Relaxed structures: Sc6RuTe2

In Sc6RuTe2, one Te atom in 6 was replaced by P, Se or I. All runs used one cell of 27 atoms, in which the atoms and the lattice relaxed.

Sc6RuTe2 (P31m), relaxed in r2SCAN:
{"group": "P31m", "cell": {"a": 7.732, "c": 3.841}, "sites": [["Ru", "1a", 0, 0, 0.9999], ["Sc", "3c", 0, 0.3871, 0], ["Sc", "3c", 0, 0.7623, 0.5], ["Te", "2b", "1/3", "2/3", 0.5]]}

Sc6RuTe2 (P31m), relaxed in PBEsol:
{"group": "P31m", "cell": {"a": 7.662, "c": 3.77}, "sites": [["Ru", "1a", 0, 0, 0.0001], ["Sc", "3c", 0, 0.2395, 0.4999], ["Sc", "3c", 0, 0.6109, 0], ["Te", "2b", "1/3", "2/3", 0.5]]}

Sc6RuTe2 (started in P31m), relaxed in HSE06:
{"group": "P-62m", "cell": {"a": 7.737, "c": 3.838}, "sites": [["Ru", "1a", 0, 0, 0], ["Sc", "3f", 0, 0.3841, 0], ["Sc", "3g", 0, 0.7634, 0.5], ["Te", "2d", "1/3", "2/3", 0.5]]}

P substituting for Te in Sc6RuTe2 (P31m), 1 in 6, relaxed in r2SCAN:
{"group": "R3", "cell": {"a": 13.218, "c": 11.619}, "sites": [["P", "3a", 0, 0, 0.1745], ["Ru", "9b", 0.0313, 0.3508, 0.6673], ["Sc", "9b", 0.0641, 0.8741, 0.3282], ["Sc", "9b", 0.0673, 0.8811, 0.0134], ["Sc", "9b", 0.0788, 0.8687, 0.6604], ["Sc", "9b", 0.1541, 0.4093, 0.1651], ["Sc", "9b", 0.1581, 0.4104, 0.4835], ["Sc", "9b", 0.1619, 0.4195, 0.8494], ["Te", "3a", 0, 0, 0.5002], ["Te", "3a", 0, 0, 0.8256], ["Te", "9b", 0.0015, 0.6675, 0.8326]]}

P substituting for Te in Sc6RuTe2 (P31m), 1 in 6, relaxed in PBEsol:
{"group": "R3", "cell": {"a": 13.106, "c": 11.38}, "sites": [["P", "3a", 0, 0, 0.1733], ["Ru", "9b", 0.0235, 0.3472, 0.6671], ["Sc", "9b", 0.0643, 0.8735, 0.328], ["Sc", "9b", 0.067, 0.8792, 0.0109], ["Sc", "9b", 0.0772, 0.8683, 0.6625], ["Sc", "9b", 0.1558, 0.4102, 0.1667], ["Sc", "9b", 0.1595, 0.4116, 0.4854], ["Sc", "9b", 0.164, 0.4205, 0.8464], ["Te", "3a", 0, 0, 0.5005], ["Te", "3a", 0, 0, 0.8263], ["Te", "9b", 0.0009, 0.6669, 0.8329]]}

P substituting for Te in Sc6RuTe2 (P31m), 1 in 6, relaxed in HSE06:
{"group": "R3", "cell": {"a": 13.222, "c": 11.617}, "sites": [["P", "3a", 0, 0, 0.5093], ["Ru", "9b", 0.0334, 0.3508, 0.0005], ["Sc", "9b", 0.0647, 0.8752, 0.6612], ["Sc", "9b", 0.068, 0.8831, 0.3489], ["Sc", "9b", 0.0803, 0.8692, 0.9924], ["Sc", "9b", 0.1533, 0.4086, 0.4978], ["Sc", "9b", 0.1583, 0.4102, 0.8159], ["Sc", "9b", 0.1601, 0.4183, 0.1838], ["Te", "3a", 0, 0, 0.1576], ["Te", "3a", 0, 0, 0.8332], ["Te", "9b", 0.0023, 0.6679, 0.166]]}

Se substituting for Te in Sc6RuTe2 (P31m), 1 in 6, relaxed in r2SCAN:
{"group": "R3", "cell": {"a": 13.3, "c": 11.531}, "sites": [["Ru", "9b", 0.0211, 0.3457, 0.0004], ["Sc", "9b", 0.0675, 0.8705, 0.665], ["Sc", "9b", 0.0727, 0.8759, 0.3401], ["Sc", "9b", 0.0778, 0.8695, 0.9959], ["Sc", "9b", 0.1561, 0.4108, 0.4987], ["Sc", "9b", 0.1589, 0.4113, 0.8235], ["Sc", "9b", 0.1608, 0.4176, 0.1769], ["Se", "3a", 0, 0, 0.5038], ["Te", "3a", 0, 0, 0.1631], ["Te", "3a", 0, 0, 0.8322], ["Te", "9b", 0.0017, 0.6677, 0.1668]]}

Se substituting for Te in Sc6RuTe2 (P31m), 1 in 6, relaxed in PBEsol:
{"group": "R3", "cell": {"a": 13.192, "c": 11.274}, "sites": [["Ru", "9b", 0.0072, 0.3388, 0.0001], ["Sc", "9b", 0.0697, 0.8718, 0.6642], ["Sc", "9b", 0.0719, 0.8733, 0.3372], ["Sc", "9b", 0.0752, 0.8696, 0.9989], ["Sc", "9b", 0.1589, 0.4121, 0.5004], ["Sc", "9b", 0.1596, 0.4127, 0.829], ["Sc", "9b", 0.1629, 0.4177, 0.1704], ["Se", "3a", 0, 0, 0.5015], ["Te", "3a", 0, 0, 0.1655], ["Te", "3a", 0, 0, 0.8333], ["Te", "9b", 0.0001, 0.6664, 0.8334]]}

Se substituting for Te in Sc6RuTe2 (P31m), 1 in 6, relaxed in HSE06:
{"group": "R3", "cell": {"a": 13.292, "c": 11.566}, "sites": [["Ru", "9b", 0.0277, 0.3495, 0.6695], ["Sc", "9b", 0.0671, 0.8706, 0.3344], ["Sc", "9b", 0.0732, 0.8781, 0.0115], ["Sc", "9b", 0.0799, 0.8698, 0.6624], ["Sc", "9b", 0.1543, 0.41, 0.1666], ["Sc", "9b", 0.1584, 0.4106, 0.4897], ["Sc", "9b", 0.1593, 0.417, 0.849], ["Se", "3a", 0, 0, 0.1758], ["Te", "3a", 0, 0, 0.5008], ["Te", "3a", 0, 0, 0.8294], ["Te", "9b", 0.0025, 0.6681, 0.8357]]}

I substituting for Te in Sc6RuTe2 (P31m), 1 in 6, relaxed in r2SCAN:
{"group": "R3", "cell": {"a": 13.43, "c": 11.478}, "sites": [["I", "3a", 0, 0, 0.4996], ["Ru", "9b", 0.0133, 0.3399, 0.6668], ["Sc", "9b", 0.0715, 0.8666, 0.3326], ["Sc", "9b", 0.0755, 0.8729, 0.0023], ["Sc", "9b", 0.0778, 0.8678, 0.6656], ["Sc", "9b", 0.1566, 0.4109, 0.1653], ["Sc", "9b", 0.1584, 0.4142, 0.8407], ["Sc", "9b", 0.1596, 0.412, 0.4935], ["Te", "3a", 0, 0, 0.1699], ["Te", "3a", 0, 0, 0.83], ["Te", "9b", 0.0018, 0.6673, 0.8333]]}

I substituting for Te in Sc6RuTe2 (P31m), 1 in 6, relaxed in PBEsol:
{"group": "R3", "cell": {"a": 13.311, "c": 11.247}, "sites": [["I", "3a", 0, 0, 0.4999], ["Ru", "9b", 0.0049, 0.3358, 0.6668], ["Sc", "9b", 0.0729, 0.8678, 0.3326], ["Sc", "9b", 0.0738, 0.871, 0.0006], ["Sc", "9b", 0.0753, 0.8682, 0.6669], ["Sc", "9b", 0.1589, 0.4122, 0.1657], ["Sc", "9b", 0.1599, 0.414, 0.8372], ["Sc", "9b", 0.1605, 0.4132, 0.4969], ["Te", "3a", 0, 0, 0.1685], ["Te", "3a", 0, 0, 0.8315], ["Te", "9b", 0.0007, 0.6668, 0.8333]]}

I substituting for Te in Sc6RuTe2 (P31m), 1 in 6, relaxed in HSE06:
{"group": "R3", "cell": {"a": 13.429, "c": 11.516}, "sites": [["I", "3a", 0, 0, 0.4991], ["Ru", "9b", 0.0234, 0.3447, 0.6668], ["Sc", "9b", 0.0697, 0.8656, 0.3328], ["Sc", "9b", 0.0767, 0.8756, 0.0054], ["Sc", "9b", 0.0808, 0.8672, 0.6629], ["Sc", "9b", 0.1539, 0.4094, 0.1647], ["Sc", "9b", 0.157, 0.4147, 0.8452], ["Sc", "9b", 0.1594, 0.4111, 0.489], ["Te", "3a", 0, 0, 0.1732], ["Te", "3a", 0, 0, 0.8271], ["Te", "9b", 0.0033, 0.6682, 0.8334]]}
